Relaxed structures: Sc4RuCo

Films of Sc4RuCo with (100) faces were cut to different thicknesses. Each has the bulk's composition, and bare surfaces. The in-plane lattice was held at the bulk's, and all atoms relaxed.

Sc4RuCo (I422), relaxed in r2SCAN+rVV10:
{"group": "I422", "cell": {"a": 6.293, "c": 5.752}, "sites": [["Co", "2a", 0, 0, 0], ["Ru", "2b", 0, 0, 0.5], ["Sc", "8j", 0.1787, 0.3213, 0.75]]}

The (100) surface of Sc4RuCo (I422), 6.3 Å film, relaxed in r2SCAN:
12
Lattice="6.3109 0 0 0 5.7744 0 0 0 18.3554" pbc="T T F"
Sc 2.01 1.528 6.629
Sc 4.3 4.246 6.629
Ru 3.155 0 8.194
Co 3.155 2.887 8.2
Sc 5.262 1.455 8.255
Sc 1.048 4.319 8.255
Sc 2.107 1.432 10.101
Sc 4.204 4.343 10.101
Co 0 0 10.156
Ru 0 2.887 10.162
Sc 5.166 1.359 11.726
Sc 1.145 4.416 11.726

The (100) surface of Sc4RuCo (I422), 6.3 Å film, relaxed in PBEsol:
12
Lattice="6.2534 0 0 0 5.6994 0 0 0 18.3554" pbc="T T F"
Sc 1.98 1.513 6.613
Sc 4.273 4.186 6.613
Ru 3.127 0 8.17
Co 3.127 2.85 8.18
Sc 5.231 1.432 8.271
Sc 1.022 4.268 8.271
Sc 2.104 1.418 10.084
Sc 4.149 4.281 10.084
Co 0 0 10.176
Ru 0 2.85 10.186
Sc 5.107 1.337 11.743
Sc 1.147 4.363 11.743

The (100) surface of Sc4RuCo (I422), 6.3 Å film, relaxed in r2SCAN+rVV10:
12
Lattice="6.2926 0 0 0 5.7525 0 0 0 18.3554" pbc="T T F"
Sc 2.002 1.522 6.629
Sc 4.291 4.23 6.629
Ru 3.146 0 8.2
Sc 5.252 1.449 8.25
Co 3.146 2.876 8.206
Sc 1.041 4.304 8.25
Co 0 0 10.15
Sc 2.106 1.427 10.106
Sc 4.187 4.325 10.106
Ru 0 2.876 10.156
Sc 5.148 1.354 11.726
Sc 1.145 4.398 11.726

The (100) surface of Sc4RuCo (I422), 9.4 Å film, relaxed in r2SCAN:
18
Lattice="6.3109 0 0 0 5.7744 0 0 0 21.4821" pbc="T T F"
Sc 2.058 1.514 6.662
Sc 4.253 4.261 6.662
Ru 3.155 0 8.256
Co 3.155 2.887 8.28
Sc 5.322 1.468 8.405
Sc 0.989 4.306 8.405
Sc 1.878 1.431 9.999
Sc 4.433 4.344 9.999
Co 0 0 10.741
Ru 0 2.887 10.741
Sc 4.433 1.431 11.483
Sc 1.878 4.344 11.483
Sc 0.989 1.468 13.078
Sc 5.322 4.306 13.078
Ru 3.155 0 13.226
Co 3.155 2.887 13.202
Sc 4.253 1.514 14.82
Sc 2.058 4.261 14.82

The (100) surface of Sc4RuCo (I422), 9.4 Å film, relaxed in PBEsol:
18
Lattice="6.2534 0 0 0 5.6994 0 0 0 21.4821" pbc="T T F"
Sc 2.013 1.505 6.66
Sc 4.24 4.194 6.66
Ru 3.127 0 8.237
Co 3.127 2.85 8.268
Sc 5.283 1.445 8.43
Sc 0.97 4.254 8.43
Sc 1.871 1.409 9.98
Sc 4.382 4.29 9.98
Co 0 0 10.741
Ru 0 2.85 10.741
Sc 4.382 1.409 11.502
Sc 1.871 4.29 11.502
Sc 0.97 1.445 13.052
Sc 5.283 4.254 13.052
Ru 3.127 0 13.246
Co 3.127 2.85 13.214
Sc 4.24 1.505 14.822
Sc 2.013 4.194 14.822

The (100) surface of Sc4RuCo (I422), 9.4 Å film, relaxed in r2SCAN+rVV10:
18
Lattice="6.2926 0 0 0 5.7525 0 0 0 21.4821" pbc="T T F"
Sc 2.049 1.509 6.669
Sc 4.244 4.244 6.669
Ru 3.146 0 8.269
Co 3.146 2.876 8.295
Sc 5.312 1.462 8.407
Sc 0.981 4.291 8.407
Sc 1.876 1.425 10.008
Sc 4.417 4.327 10.008
Co 0 0 10.741
Ru 0 2.876 10.741
Sc 4.417 1.425 11.474
Sc 1.876 4.327 11.474
Sc 0.981 1.462 13.075
Sc 5.312 4.291 13.075
Ru 3.146 0 13.213
Co 3.146 2.876 13.187
Sc 4.244 1.509 14.814
Sc 2.049 4.244 14.814

The (100) surface of Sc4RuCo (I422), 12.5 Å film, relaxed in r2SCAN:
24
Lattice="6.3109 0 0 0 5.7744 0 0 0 24.6089" pbc="T T F"
Sc 2.055 1.504 6.716
Sc 4.256 4.271 6.716
Ru 3.155 0 8.338
Sc 5.276 1.488 8.408
Co 3.155 2.887 8.36
Sc 1.035 4.286 8.408
Sc 1.698 1.429 9.95
Sc 4.613 4.345 9.95
Co 0 0 11.177
Ru 0 2.887 11.153
Sc 4.286 1.423 11.499
Sc 2.025 4.351 11.499
Sc 1.131 1.464 13.11
Sc 5.18 4.31 13.11
Co 3.155 2.887 13.432
Ru 3.155 0 13.455
Sc 4.854 1.458 14.658
Sc 1.457 4.317 14.658
Co 0 0 16.249
Sc 2.121 1.399 16.201
Sc 4.19 4.375 16.201
Ru 0 2.887 16.271
Sc 5.21 1.384 17.893
Sc 1.101 4.391 17.893

The (100) surface of Sc4RuCo (I422), 12.5 Å film, relaxed in PBEsol:
24
Lattice="6.2534 0 0 0 5.6994 0 0 0 24.6089" pbc="T T F"
Sc 1.961 1.515 6.606
Sc 4.292 4.185 6.606
Ru 3.127 0 8.144
Co 3.127 2.85 8.173
Sc 5.262 1.45 8.497
Sc 0.991 4.25 8.497
Sc 1.836 1.416 9.851
Sc 4.417 4.284 9.851
Co 0 0 10.918
Ru 0 2.85 10.91
Sc 4.267 1.397 11.664
Sc 1.986 4.302 11.664
Sc 1.141 1.453 12.944
Sc 5.113 4.247 12.944
Ru 3.127 0 13.699
Co 3.127 2.85 13.691
Sc 4.963 1.434 14.758
Sc 1.29 4.266 14.758
Sc 2.135 1.4 16.112
Sc 4.118 4.299 16.112
Co 0 0 16.436
Ru 0 2.85 16.465
Sc 5.088 1.335 18.002
Sc 1.165 4.364 18.002

The (100) surface of Sc4RuCo (I422), 12.5 Å film, relaxed in r2SCAN+rVV10:
24
Lattice="6.2926 0 0 0 5.7525 0 0 0 24.6089" pbc="T T F"
Sc 2.049 1.498 6.731
Sc 4.244 4.254 6.731
Ru 3.146 0 8.36
Sc 5.267 1.481 8.418
Co 3.146 2.876 8.387
Sc 1.026 4.271 8.418
Sc 1.687 1.421 9.967
Sc 4.606 4.331 9.967
Co 0 0 11.197
Ru 0 2.876 11.177
Sc 4.27 1.42 11.484
Sc 2.022 4.333 11.484
Sc 1.124 1.457 13.125
Sc 5.169 4.296 13.125
Ru 3.146 0 13.432
Co 3.146 2.876 13.412
Sc 4.833 1.455 14.642
Sc 1.459 4.298 14.642
Co 0 0 16.222
Sc 2.121 1.395 16.191
Ru 0 2.876 16.248
Sc 4.172 4.357 16.191
Sc 5.195 1.378 17.878
Sc 1.098 4.374 17.878

The (100) surface of Sc4RuCo (I422), 15.6 Å film, relaxed in r2SCAN:
30
Lattice="6.3109 0 0 0 5.7744 0 0 0 27.7356" pbc="T T F"
Sc 1.973 1.528 6.511
Sc 4.338 4.246 6.511
Ru 3.155 0 8.036
Co 3.155 2.887 8.054
Sc 5.296 1.464 8.457
Sc 1.015 4.311 8.457
Sc 1.882 1.441 9.766
Sc 4.429 4.334 9.766
Co 0 0 10.827
Ru 0 2.887 10.808
Sc 4.305 1.417 11.748
Sc 2.006 4.358 11.748
Sc 1.169 1.461 12.827
Sc 5.142 4.313 12.827
Ru 3.155 0 13.868
Co 3.155 2.887 13.868
Sc 5.142 1.461 14.909
Sc 1.169 4.313 14.909
Sc 2.006 1.417 15.988
Sc 4.305 4.358 15.988
Co 0 0 16.908
Ru 0 2.887 16.928
Sc 4.429 1.441 17.97
Sc 1.882 4.334 17.97
Sc 1.015 1.464 19.279
Sc 5.296 4.311 19.279
Ru 3.155 0 19.699
Co 3.155 2.887 19.682
Sc 4.338 1.528 21.225
Sc 1.973 4.246 21.225

The (100) surface of Sc4RuCo (I422), 15.6 Å film, relaxed in PBEsol:
30
Lattice="6.2534 0 0 0 5.6994 0 0 0 27.7356" pbc="T T F"
Sc 1.905 1.53 6.536
Sc 4.348 4.169 6.536
Ru 3.127 0 8.012
Co 3.127 2.85 8.05
Sc 5.261 1.442 8.517
Sc 0.993 4.258 8.517
Sc 1.907 1.409 9.782
Sc 4.347 4.29 9.782
Co 0 0 10.797
Ru 0 2.85 10.781
Sc 4.264 1.405 11.79
Sc 1.99 4.295 11.79
Sc 1.143 1.442 12.813
Sc 5.11 4.258 12.813
Ru 3.127 0 13.868
Co 3.127 2.85 13.868
Sc 5.11 1.442 14.923
Sc 1.143 4.258 14.923
Sc 1.99 1.405 15.946
Sc 4.264 4.295 15.946
Co 0 0 16.939
Ru 0 2.85 16.955
Sc 4.347 1.409 17.954
Sc 1.907 4.29 17.954
Sc 0.993 1.442 19.218
Sc 5.261 4.258 19.218
Ru 3.127 0 19.724
Co 3.127 2.85 19.685
Sc 4.348 1.53 21.2
Sc 1.905 4.169 21.2

The (100) surface of Sc4RuCo (I422), 15.6 Å film, relaxed in r2SCAN+rVV10:
30
Lattice="6.2926 0 0 0 5.7525 0 0 0 27.7356" pbc="T T F"
Sc 1.961 1.524 6.527
Sc 4.332 4.228 6.527
Ru 3.146 0 8.057
Co 3.146 2.876 8.077
Sc 5.285 1.458 8.47
Sc 1.007 4.295 8.47
Sc 1.879 1.435 9.783
Sc 4.414 4.318 9.783
Co 0 0 10.844
Ru 0 2.876 10.824
Sc 4.289 1.413 11.751
Sc 2.004 4.34 11.751
Sc 1.163 1.455 12.836
Sc 5.13 4.298 12.836
Ru 3.146 0 13.868
Co 3.146 2.876 13.868
Sc 5.13 1.455 14.9
Sc 1.163 4.298 14.9
Sc 2.004 1.413 15.985
Sc 4.289 4.34 15.985
Co 0 0 16.892
Ru 0 2.876 16.912
Sc 4.414 1.435 17.953
Sc 1.879 4.318 17.953
Sc 1.007 1.458 19.266
Sc 5.285 4.295 19.266
Ru 3.146 0 19.679
Co 3.146 2.876 19.659
Sc 4.332 1.524 21.209
Sc 1.961 4.228 21.209
